Relaxed crystal structures

K2Na2HgSb2 (P42/mbc), relaxed in r2SCAN:
{"group": "P4_2/mbc", "cell": {"a": 10.456, "c": 9.626}, "sites": [["Hg", "4d", 0, 0.5, 0.25], ["Na", "8h", 0.286, 0.0068, 0], ["Sb", "8g", 0.3155, 0.8155, 0.25], ["K", "8h", 0.0383, 0.7888, 0]]}

MgIn2I4 (P42/mbc), relaxed in r2SCAN:
{"group": "P4_2/mbc", "cell": {"a": 11.967, "c": 8.689}, "sites": [["Mg", "4d", 0, 0.5, 0.25], ["In", "8h", 0.1154, 0.1455, 0], ["I", "8g", 0.3291, 0.8291, 0.25], ["I", "8h", 0.1092, 0.6288, 0]]}

Bi2CdO4 (P42/mbc), relaxed in r2SCAN:
{"group": "P4_2/mbc", "cell": {"a": 9.003, "c": 6.383}, "sites": [["Cd", "4d", 0, 0.5, 0.25], ["Bi", "8h", 0.1812, 0.1664, 0], ["O", "8g", 0.3196, 0.8196, 0.25], ["O", "8h", 0.0896, 0.66, 0]]}
